Relaxed crystal structures

YNiHfN3 (P4/nmm), relaxed in r2SCAN:
{"group": "P4/nmm", "origin": 2, "cell": {"a": 3.444, "c": 11.801}, "sites": [["Y", "2c", 0.25, 0.25, 0.1904], ["Ni", "2c", 0.25, 0.25, 0.9396], ["Hf", "2c", 0.25, 0.25, 0.5988], ["N", "2a", 0.75, 0.25, 0], ["N", "2c", 0.25, 0.25, 0.4077], ["N", "2c", 0.25, 0.25, 0.7691]]}

YNiHfN3 (C2/m), relaxed in r2SCAN:
{"group": "C2/m", "cell": {"a": 10.771, "b": 3.239, "c": 8.519, "beta": 95.27}, "sites": [["Y", "4i", 0.2474, 0, 0.2784], ["Ni", "4i", 0.4896, 0, 0.7457], ["Hf", "2a", 0, 0, 0], ["Hf", "2c", 0, 0, 0.5], ["N", "4i", 0.0904, 0, 0.7526], ["N", "4i", 0.3705, 0, 0.5603], ["N", "4i", 0.3751, 0, 0.902]]}

YNiHfN3 (Imm2), relaxed in r2SCAN:
{"group": "Imm2", "cell": {"a": 3.192, "b": 3.645, "c": 11.768}, "sites": [["Y", "2a", 0, 0, 0], ["Ni", "2a", 0, 0, 0.3569], ["Hf", "2a", 0, 0, 0.7068], ["N", "2a", 0, 0, 0.1934], ["N", "2a", 0, 0, 0.5249], ["N", "2b", 0, 0.5, 0.337]]}

YNiHfN3 (R3m), relaxed in r2SCAN:
{"group": "R3m", "cell": {"a": 3.394, "c": 25.152}, "sites": [["Ni", "3a", 0, 0, 0], ["N", "3a", 0, 0, 0.0715], ["Hf", "3a", 0, 0, 0.7747], ["N", "3a", 0, 0, 0.4922], ["Y", "3a", 0, 0, 0.2221], ["N", "3a", 0, 0, 0.9315]]}

YNiHfN3 (C2/m), relaxed in r2SCAN:
{"group": "C2/m", "cell": {"a": 12.218, "b": 3.611, "c": 6.453, "beta": 105.21}, "sites": [["Hf", "4i", 0.1457, 0, 0.0727], ["Y", "4i", 0.1454, 0, 0.5749], ["Ni", "4i", 0.4989, 0, 0.2473], ["N", "4i", -0.0016, 0, 0.218], ["N", "4i", 0.6618, 0, 0.3126], ["N", "4i", 0.6685, 0, 0.8456]]}

YNiHfN3 (Pnma), relaxed in r2SCAN:
{"group": "Pnma", "cell": {"a": 6.455, "b": 3.604, "c": 11.849}, "sites": [["Ni", "4c", 0.1332, 0.25, 0.2481], ["N", "4c", 0.096, 0.75, 0.2427], ["Hf", "4c", 0.3704, 0.75, 0.3969], ["Y", "4c", 0.8653, 0.75, 0.3962], ["N", "4c", 0.1553, 0.25, 0.4087], ["N", "4c", 0.1191, 0.25, 0.0785]]}

YNiHfN3 (Pnma), relaxed in r2SCAN:
{"group": "Pnma", "cell": {"a": 7.26, "b": 3.181, "c": 11.833}, "sites": [["Ni", "4c", 0.1269, 0.25, 0.2488], ["N", "4c", 0.3768, 0.25, 0.2666], ["Hf", "4c", 0.3763, 0.75, 0.3977], ["Y", "4c", 0.8756, 0.75, 0.3948], ["N", "4c", 0.1326, 0.25, 0.412], ["N", "4c", 0.1186, 0.25, 0.0811]]}

YNiHfN3 (Fddd), relaxed in r2SCAN:
{"group": "Fddd", "origin": 1, "cell": {"a": 6.456, "b": 7.238, "c": 23.54}, "sites": [["Hf", "16g", 0, 0, 0.0723], ["Y", "16g", 0, 0, 0.4267], ["Ni", "16g", 0, 0, 0.2491], ["N", "16e", 0.2165, 0, 0], ["N", "16g", 0, 0, 0.1648], ["N", "16g", 0, 0, 0.3302]]}

YNiHfN3 (Cmcm), relaxed in r2SCAN:
{"group": "Cmcm", "cell": {"a": 3.242, "b": 15.9, "c": 5.428}, "sites": [["N", "4a", 0, 0, 0], ["Ni", "4c", 0, 0.0853, 0.25], ["N", "8f", 0, 0.1741, 0.0136], ["Y", "4c", 0, 0.4264, 0.25], ["Hf", "4c", 0, 0.7276, 0.25]]}

YNiHfN3 (C2/m), relaxed in r2SCAN:
{"group": "C2/m", "cell": {"a": 12.391, "b": 3.178, "c": 7.259, "beta": 107.18}, "sites": [["Ni", "2a", 0, 0, 0], ["Ni", "2c", 0, 0, 0.5], ["N", "4i", 0.0167, 0, 0.2587], ["Hf", "4i", 0.6479, 0, 0.3234], ["Y", "4i", 0.6445, 0, 0.823], ["N", "4i", 0.1636, 0, 0.0897], ["N", "4i", 0.1675, 0, 0.5765]]}

YNiHfN3 (C2/m), relaxed in r2SCAN:
{"group": "C2/m", "cell": {"a": 15.965, "b": 3.208, "c": 10.771, "beta": 89.58}, "sites": [["Ni", "2a", 0, 0, 0], ["Ni", "2c", 0, 0, 0.5], ["Ni", "4i", 0.1616, 0, 0.2468], ["N", "4i", 0.0848, 0, 0.117], ["N", "4i", 0.0715, 0, 0.3606], ["N", "4i", 0.2466, 0, 0.1206], ["N", "4i", 0.2486, 0, 0.3646], ["N", "4i", 0.0967, 0, 0.8873], ["N", "4i", 0.0943, 0, 0.6187], ["Hf", "4i", 0.653, 0, 0.0166], ["Y", "4i", 0.6512, 0, 0.4788], ["Hf", "4i", 0.8065, 0, 0.2521], ["Y", "4i", 0.4956, 0, 0.2509]]}

YNiHfN3 (C2), relaxed in r2SCAN:
{"group": "C2", "cell": {"a": 12.845, "b": 3.256, "c": 6.944, "beta": 105.33}, "sites": [["Y", "4c", 0.1376, 0, 0.0681], ["Ni", "4c", 0.0007, 0.5237, 0.725], ["Hf", "4c", 0.1609, 0.0104, 0.5853], ["N", "2a", 0, 0.492, 0], ["N", "2b", 0, 0.8375, 0.5], ["N", "4c", 0.1614, 0.4971, 0.3566], ["N", "4c", 0.1649, 0.4997, 0.8051]]}

YNiHfN3 (C2/m), no spin, relaxed in r2SCAN:
{"group": "C2/m", "cell": {"a": 12.375, "b": 3.175, "c": 7.274, "beta": 106.66}, "sites": [["Y", "4i", 0.1451, 0, 0.0742], ["Hf", "4i", 0.1465, 0, 0.5703], ["Ni", "4i", 0.4993, 0, 0.7461], ["N", "2b", 0, 0.5, 0], ["N", "2d", 0, 0.5, 0.5], ["N", "4i", 0.6692, 0, 0.3533], ["N", "4i", 0.6615, 0, 0.8107]]}
